Relaxed surfaces of Y3La3Al3LiSe12Te2 (P3)

Miller indices refer to the conventional cell with roughly a = 10.3 Å, c = 6.6 Å. A slab's termination, or an adsorbate's site, needn't be the most stable one. Unless it was free, the lattice is the bulk crystal's, which may come from another functional.

A (0001) slab (6 Al, 6 La, 2 Li, 24 Se, 4 Te and 6 Y atoms), relaxed in r2SCAN+rVV10 with the first 18 atoms held:
48
Lattice="10.4214 0 0 -5.2107 9.0252 0 0 0 29.5163" pbc="T T F"
Se 1.938 0.85 12.955
Se 8.716 1.253 12.955
Se 4.978 6.922 12.955
La 0.442 3.326 13.567
La -2.552 6.98 13.567
La 2.11 7.745 13.567
Al 5.211 3.008 14.376
Li 0 0 14.933
Te 0 6.017 15.14
Se 5.545 0.847 15.285
Se 3.172 3.8 15.285
Se 6.915 4.378 15.285
Se 0.239 2.119 16.503
Se -3.495 7.759 16.503
Se 3.256 8.173 16.503
Y 3.132 1.267 16.9
Y 7.758 2.079 16.9
Y 4.742 5.679 16.9
Al 5.211 3.008 8.231
Li 0 0 8.645
Se 5.426 0.775 8.639
Se 3.169 3.939 8.639
Se 7.037 4.312 8.639
Se 0.247 2.111 9.991
Se -3.506 7.755 9.991
Se 3.259 8.184 9.991
Y 3.04 1.308 10.303
Y 7.769 1.978 10.303
Y 4.824 5.739 10.303
Al 0 6.017 11.215
Al 0 0 11.455
Te 5.211 3.008 11.803
Se -1.77 4.666 11.804
Se 2.055 5.16 11.804
Se -0.285 8.225 11.804
Al 0 6.017 17.635
Al 0 0 18.1
Se -1.874 4.707 18.375
Se 2.072 5.049 18.375
Se -0.198 8.295 18.375
Te 5.211 3.008 18.49
Se 1.921 0.95 19.516
Se 8.639 1.188 19.516
Se 5.073 6.887 19.516
La 0.222 3.36 19.86
La -2.412 7.153 19.86
La 2.19 7.538 19.86
Te 0 6.017 21.688

A (02-21) slab (9 Al, 9 La, 3 Li, 36 Se, 6 Te and 9 Y atoms), relaxed in r2SCAN+rVV10 with the first 24 atoms held:
72
Lattice="10.4214 0 0 5.2107 15.9187 0 0 0 26.1296" pbc="T T F"
Te 10.421 5.971 11.537
Se 10.11 9.967 11.604
Se 5.45 15.402 11.804
Te 5.211 1.529 12.132
Y 12.969 15.706 12.061
Se 10.755 13.678 12.161
Li 5.211 12.908 12.659
Y 8.343 15.246 12.731
Y 4.742 7.23 12.813
La 10.863 3.15 12.862
La 12.531 11.056 12.939
Se 6.915 5.162 12.969
Al 10.421 8.05 12.968
Se 4.978 10.085 13.27
Se 3.172 4.834 13.446
Al 5.211 3.637 13.583
La 7.87 10.623 13.57
Se 12.492 8.24 14.113
Se 8.716 1.471 14.222
Se 13.678 13.718 14.251
Al 5.211 15.468 14.422
Se 1.938 1.242 14.554
Se 8.663 7.934 14.557
Se 6.926 13.483 14.592
Te 10.445 0.417 7.346
Se 9.834 4.505 7.919
Se 10.765 8.221 8.109
Se 5.084 10.053 8.112
Te 10.43 12.036 8.141
Y 12.743 10.079 8.832
Se 4.94 4.672 8.912
Al 10.295 2.389 8.957
Li 5.103 7.599 8.978
La 1.874 5.681 9.1
Y 8.719 9.76 9.245
Se 11.987 15.771 9.241
Y 4.536 1.823 9.339
La 5.639 13.973 9.258
Se 8.359 15.244 9.723
Al 10.457 14.052 9.808
La 7.743 5.071 10.013
Se 1.964 2.831 10.161
Se 13.873 12.133 10.515
Se 3.151 8.095 10.605
Al 5.27 10.223 10.607
Se 6.885 8.066 10.725
Se 7.168 11.795 10.737
Se 8.687 2.402 10.775
Se 10.624 4.839 15.322
Te 10.39 11.398 15.375
Se 10.264 15.391 15.358
Se 5.534 3.188 15.922
Te 5.192 6.904 15.942
Y 7.804 5.171 15.955
Y 2.981 4.667 16.314
Li 10.515 2.289 16.416
La 10.871 8.384 16.641
Se 6.715 10.784 16.644
Y 4.51 12.729 16.552
Al 4.98 9.321 16.674
La 7.442 0.631 16.752
Al 10.487 13.537 16.936
Se 5.075 15.496 16.957
La 2.776 0.132 17.188
Se 13.42 10.34 17.165
Se 8.612 3.169 17.89
Al 10.488 4.844 17.893
Se 12.611 13.844 17.966
Se 1.914 2.832 18.113
Se 8.844 6.669 18.052
Se 12.388 6.369 18.234
Se 8.774 13.685 18.503

A (2-1-11) slab (9 Al, 9 La, 3 Li, 36 Se, 6 Te and 9 Y atoms), relaxed in r2SCAN+rVV10 with the first 28 atoms held:
72
Lattice="12.3123 0 0 -0.919 12.2779 0 0 0 28.4032" pbc="T T F"
Te 11.279 7.732 11.899
Se 0.727 2.645 12.078
Se 2.539 5.829 12.425
Se 2.256 10.113 12.461
Y 8.734 6.356 12.977
La 6.56 2.18 13.334
Se 6.075 7.799 13.285
Y 2.195 0.503 13.434
Al 0.329 9.201 13.492
Se 5.431 11.503 13.579
Li 5.036 5.427 13.838
Te 9.557 1.453 13.966
Se 3.786 2.83 14.124
Se 11.4 11.04 14.318
La 8.174 10.691 14.64
Se 11.066 5.101 14.661
Y 3.83 9.046 14.694
Se 7.324 4.778 15.002
La 1.684 4.822 15.07
Se 1.096 8.013 15.391
Se 9.115 7.98 15.351
Al 10.901 2.902 15.537
Se 0.769 2.002 15.793
Al 6.692 7.211 15.772
Te 2.458 11.495 15.979
Se 4.218 6.407 16.158
Se 6.666 1.598 16.54
Se 6.031 9.591 16.504
Te 6.803 4.946 7.756
Se 10.831 6.792 8.228
Se 2.045 7.692 9.131
Al 8.915 5.663 9.161
Se 2.865 4.065 9.325
Y 5.473 2.892 9.432
Te 5.19 10.001 9.381
Se -0.719 11.599 9.479
La 2.076 10.484 9.65
Y 10.001 9.105 9.679
Li 1.716 1.706 9.898
Y 0.445 5.646 10.251
La 4.699 6.866 10.303
Se 7.853 7.414 10.407
Se 7.598 1.308 10.46
Se 10.058 4.305 10.806
Se 3.902 0.981 10.946
La 10.578 1.214 11.044
Al 6.269 11.337 11.317
Se 5.84 4.434 11.577
Se 8.596 10.714 11.573
Al 3.127 3.51 11.809
Y 0.004 10.054 17.172
Se 9.573 11.549 17.156
La 10.149 6.042 17.358
Y 5.63 4.318 17.544
Al 4.764 0.707 17.679
Se 9.893 3.035 17.703
Li 8.6 9.095 17.907
Se 7.33 6.597 18.12
Se 3.492 2.631 18.216
Te 0.778 5.161 18.236
Al 2.855 6.631 18.52
Se 2.52 8.908 18.634
Y 8.381 0.362 18.722
La 0.287 1.96 18.717
Se 10.845 8.44 18.869
La 5.381 8.832 19.32
Se 0.208 11.544 19.518
Se 4.833 11.868 19.504
Al 10.148 10.99 19.608
Se 4.537 5.831 19.876
Se 7.905 10.127 20.138
Se 10.436 0.914 20.534

A (20-21) slab (9 Al, 9 La, 3 Li, 36 Se, 6 Te and 9 Y atoms), relaxed in r2SCAN+rVV10 with the first 27 atoms held:
72
Lattice="10.4214 0 0 -5.2107 15.9187 0 0 0 26.6925" pbc="T T F"
Li 0 2.39 11.349
Se -1.705 10.715 11.438
Se 1.954 4.166 11.537
Te 0 14.036 12.061
Se 4.877 2.199 12.247
Se 0.233 7.353 12.212
La 7.762 7.825 12.607
Se 5.522 5.754 12.696
Te 5.211 9.667 12.705
Al 0 4.951 13.112
La 3.101 7.391 13.237
La 4.769 15.298 13.314
Y 0.469 11.307 13.425
Al 5.211 0.226 13.512
Y 7.289 3.292 13.507
Se -3.452 13.188 13.46
Se 3.14 12.882 13.905
Se -0.239 2.482 13.984
Al 5.211 11.745 14.136
Y 2.663 2.831 14.177
Se 8.483 5.679 14.645
Se 7.249 0.525 14.679
Se -1.715 9.802 14.913
Se 1.705 5.45 14.977
Li 0 7.791 15.066
Se 3.506 0.197 15.155
Se 1.954 9.567 15.254
Te -0.039 8.346 8.162
Se -3.075 15.128 8.244
Se 5.915 0.212 8.628
Se 0.306 2.391 8.624
Te 5.207 4.229 8.585
Se -0.382 12.563 8.566
La 7.757 2.382 9.057
La 3.484 1.653 9.51
Al 0.445 0.147 9.575
Se 6.793 7.868 9.736
La 4.613 9.92 9.727
Al -0.088 10.454 9.659
Y 1.92 13.661 9.804
Y 0.628 6.042 9.887
Se 4.932 12.828 9.903
Se 3.155 7.341 10.11
Al 5.246 6.169 10.331
Y -2.593 13.338 10.437
Se 8.691 0.128 10.753
Se 1.957 10.884 10.921
Se 8.658 4.403 11.195
Se 1.84 0.236 11.608
Te 5.141 3.747 15.801
Se 0.151 12.673 15.794
Se 5.001 7.765 15.937
La -2.665 13.168 16.296
Se 5.448 11.291 16.5
Al -0.242 1.721 16.558
Te 5.217 15.101 16.633
La 2.83 12.991 16.902
Y 5.901 1.049 16.98
Al 0.062 10.421 16.986
Se 1.679 2.813 17.141
La -0.411 5.051 17.233
Y 7.428 8.835 17.156
Al 5.166 5.876 17.407
Se 8.279 2.608 17.577
Y 2.681 8.322 17.59
Se -0.155 7.96 17.713
Se 7.289 6.283 18.389
Se -1.844 11.135 18.427
Se 1.095 14.808 18.544
Se 1.914 10.802 18.696
Se 3.232 5.941 18.763
Li 0.148 12.571 19.311

A (10-11) slab (6 Al, 6 La, 2 Li, 24 Se, 4 Te and 6 Y atoms), relaxed in r2SCAN+rVV10 with the first 20 atoms held:
48
Lattice="10.4214 0 0 -5.2107 11.1553 0 0 0 26.1375" pbc="T T F"
Se -0.239 0.914 11.088
Al 0 3.532 11.088
Se 2.039 9.993 11.091
Y 2.663 1.179 11.386
Se -1.705 9.525 11.431
La -2.659 6.411 11.57
La 3.101 5.792 12.02
Te 5.211 8.114 12.276
Se 8.483 3.708 12.776
Se 1.705 3.382 13.013
Te 5.211 1.293 13.124
Y 0.469 9.421 13.502
Li 0 5.559 13.877
Se 1.759 0.028 14.161
Al 5.211 9.597 14.318
Se -1.715 7.506 14.403
Se 3.14 10.746 14.478
Se 1.954 7.171 14.646
La -0.442 2.065 14.727
Se 4.877 5.08 14.66
Te 0.029 8.508 7.597
Y 0.481 5.795 8.726
Se 6.848 7.528 8.743
Li 0.072 2.166 8.764
Se 3.151 6.906 8.864
Se -1.639 3.911 9.142
Al 5.244 5.955 9.112
Se 4.868 1.131 9.338
Se 1.993 3.481 9.512
La 4.571 9.406 9.663
Al -0.035 9.949 9.737
Se 5.502 4.396 10.777
Y 7.158 1.843 10.919
Se 0.278 6.393 11.318
Al 5.182 2.793 15.359
Y 7.457 5.718 16.096
Se 5.518 8.178 16.207
Se -0.212 4.71 16.309
Se 7.292 2.863 16.363
Y 2.535 5.028 16.353
Se 0.191 9.825 16.368
Se 3.27 2.318 16.679
Al 0.036 7.34 16.879
La -2.77 10.179 16.894
La 3.065 9.52 17.145
Te -0.101 0.64 17.79
Se -2.001 7.403 18.134
Se 1.996 6.954 18.302

A (01-11) slab (6 Al, 6 La, 2 Li, 24 Se, 4 Te and 6 Y atoms), relaxed in r2SCAN+rVV10 with the first 16 atoms held:
48
Lattice="10.4214 0 0 5.2107 11.1553 0 0 0 26.2001" pbc="T T F"
Te 5.211 2.308 11.124
Se 13.678 9.24 11.88
Te 10.421 6.694 12.044
Se 6.926 8.905 12.123
La 10.863 3.593 12.353
Al 5.211 10.834 12.624
Se 8.716 1.556 13.076
Se 6.915 5.454 13.124
Al 5.211 3.812 13.195
Se 1.938 1.23 13.313
Se 10.11 10.439 13.438
Se 3.172 4.986 13.465
Y 4.742 7.456 13.666
Al 10.421 8.178 14.086
Se 4.978 9.996 15.049
La 12.531 11.022 15.06
Se 6.995 2.13 7.633
Al 5.36 0.539 7.903
Se 3.254 1.418 7.87
Se 10.226 6.654 7.947
Y 4.739 3.706 8.615
Se 7.783 9.212 8.673
Al 10.463 4.606 8.864
Se 4.947 6.45 9.154
Se 11.295 10.105 9.425
Se 2.106 4.183 9.823
La 12.585 7.301 9.809
Li 5.527 9.26 9.861
Se 8.674 3.83 10.103
La 7.799 6.823 10.148
Se 10.723 0.671 10.24
Y 7.961 0.964 10.366
Y 8.281 11.011 10.679
Li 10.399 1.52 15.232
Se 5.441 2.536 15.197
Se 12.503 7.954 15.229
Se 10.662 4.535 15.303
Se 8.505 7.609 15.503
La 8.029 10.621 15.571
Y 7.546 4.642 15.948
Y 3.185 3.962 15.99
Te 5.036 6.192 16.749
Se 8.368 1.998 16.919
Al 10.272 3.282 17.374
La 10.657 7.329 17.382
Se 1.846 1.954 17.466
Te 10.437 10.423 17.599
Se 9.265 5.045 18.589

A (11-21) slab (9 Al, 9 La, 3 Li, 36 Se, 6 Te and 9 Y atoms), relaxed in r2SCAN+rVV10 with the first 25 atoms held:
72
Lattice="12.3123 0 0 -0.919 12.2779 0 0 0 28.5391" pbc="T T F"
Se 2.067 7.878 12.35
Se 1.643 11.925 12.56
La 7.951 11.576 12.918
Se 10.705 10.286 13.102
La 3.048 5.167 13.348
Y 10.958 3.459 13.361
Al 3.984 8.716 13.469
Se 11.104 6.38 13.586
Al 0.291 0.314 13.705
Te 8.016 4.216 13.911
Se 5.308 6.893 14.214
Se 1.313 2.668 14.277
Y 8.404 7.195 14.622
Se 6.452 0.517 14.735
La 0.514 8.933 14.654
Se 10.378 1.008 14.801
Y 3.55 0.769 15.079
Se 3.291 9.992 15.347
Al 6.653 2.747 15.504
Se 7.358 9.791 15.484
Se 4.444 3.543 15.807
Li 9.848 10.613 15.85
Te 1.836 6.402 15.979
Se 0.23 11.674 15.954
Se 10.888 4.116 16.429
Te 10.088 1.407 7.281
Se 5.746 11.328 8.094
Se 2.813 2.175 8.589
Al 8.59 0.221 8.987
La -0.168 2.85 9.027
Se 2 10.327 9.13
Se 4.736 6.112 9.364
La 6.722 8.892 9.405
Te 11.47 7.943 9.478
Y 2.169 7.631 9.702
Al 3.469 4.068 9.851
Se 8.903 10.682 10.039
La 4.752 0.247 10.146
Se 9.979 4.288 10.588
Se 1.383 4.918 10.646
Y -0.359 10.807 10.673
Se 7.584 1.458 10.81
Y 7.157 4.375 11.12
Se 11.781 1.194 11.335
Al 10.308 6.556 11.349
Se 7.969 7.181 11.555
Se 4.631 3.085 11.723
Te 5.252 10.159 11.757
Li 1.94 2.03 11.878
Se 10.518 8.212 16.404
Se 7.269 6.613 17.11
La 4.434 7.773 17.183
Y 6.459 11.846 17.278
La 11.819 1.342 17.591
Se 7.719 2.485 17.589
Al 0.499 4.911 17.702
Te 4.503 0.527 18.137
Al 7.889 8.903 18.142
Se 9.058 11.248 18.225
Se 1.731 2.998 18.338
Se 1.787 8.977 18.489
Y 5.099 3.623 18.728
La 9.204 5.215 18.837
Al 1.681 11.233 18.803
Se 5.782 9.732 18.927
Y 11.292 8.981 18.961
Se 3.954 5.981 19.308
Se -0.358 6.159 19.506
Se -0.28 11.77 19.837
Se 8.914 7.991 20.084
Se 7.09 4.252 20.547
Li 6.116 6.519 20.455

A (10-12) slab (12 Al, 12 La, 4 Li, 48 Se, 8 Te and 12 Y atoms), relaxed in r2SCAN+rVV10 with the first 48 atoms held:
96
Lattice="10.4214 0 0 0 19.2042 0 0 0 30.2135" pbc="T T F"
Se 7.165 10.81 12.086
Te 5.211 16.303 12.081
La 3.101 1.727 12.261
Al 0 13.233 12.44
Se 8.483 18.72 12.413
Se 2.039 6.022 12.529
Se 1.705 18.341 12.551
Se 8.717 5.478 12.727
Se 1.759 14.801 12.728
Se 8.351 14.293 12.912
Te 5.211 3.889 13.15
Se 4.972 8.018 13.1
Y 2.079 8.954 13.182
Y 7.874 8.191 13.459
Al 5.211 10.535 13.823
La 9.98 16.603 13.834
Li 0 0.99 13.983
Se 0.312 11.43 13.952
Se 5.444 13.013 14.486
Al 5.211 17.177 14.486
Se 4.877 0.314 14.603
Y 0.469 4.807 14.689
Se 8.706 2.717 15.026
La 2.552 13.168 15.082
Se 1.954 2.328 15.167
Te 0 7.82 15.162
La 8.312 12.449 15.343
Al 5.211 4.75 15.522
Se 3.273 10.237 15.494
Se 6.916 9.858 15.632
Se 7.249 16.744 15.61
Se 6.969 6.318 15.809
Se 3.506 16.2 15.808
Se 3.14 5.81 15.993
Te 0 14.61 16.231
Se 10.182 18.739 16.182
Y 7.289 0.471 16.263
Y 2.663 18.912 16.541
Al 0 2.052 16.905
La 4.769 8.12 16.915
Se 5.522 2.947 17.033
Li 5.211 11.712 17.064
Se 0.233 4.53 17.567
Al 0 8.694 17.568
Se 10.087 11.036 17.684
Y 5.68 15.528 17.77
Se 3.495 13.438 18.107
La 7.762 4.685 18.163
Li 0.087 18.376 8.117
Se 4.926 17.328 8.354
Al 5.19 15.086 8.746
Te 0.044 5.566 8.775
Se 8.811 0.816 9.083
Y 0.517 2.663 9.19
Se 2.031 0.252 9.302
Se 7.258 14.424 9.435
Al 5.279 2.702 9.555
Se 3.185 3.684 9.553
Se 6.861 4.34 9.62
Se 3.376 13.974 9.562
Se 10.152 16.622 9.876
Y 7.308 17.418 10.1
Y 2.652 16.696 10.37
Se 5.56 0.752 10.732
Al 0.005 18.923 10.811
La 4.567 5.881 11.004
Al 10.398 6.379 11.219
Li 5.229 9.739 11.162
Se 10.12 8.716 11.525
Y 5.632 13.217 11.651
Se 0.333 2.607 11.87
La 7.84 2.523 12.002
Se 3.494 11.21 11.977
Se 7.238 13.146 18.022
La 3.117 4.062 18.303
Te 5.211 18.542 18.355
Se 8.54 1.679 18.573
Al 10.399 15.393 18.609
Se 1.779 1.38 18.678
Se 2.076 8.383 18.656
Se 8.53 7.866 18.807
Se 1.853 16.868 18.848
Se 8.329 16.544 18.999
Y 2.239 11.167 19.125
Se 5.013 10.261 19.169
Y 7.758 10.55 19.167
Te 5.204 5.986 19.536
La 10.192 18.67 19.784
Se 0.205 13.429 19.999
Al 5.2 12.413 20.593
Se 5.382 14.944 20.708
La 2.438 14.938 21.03
La 8.259 14.594 21.2
Se 7.279 11.783 21.654
Se 3.115 12.068 21.691
Te 0.028 16.671 22.349
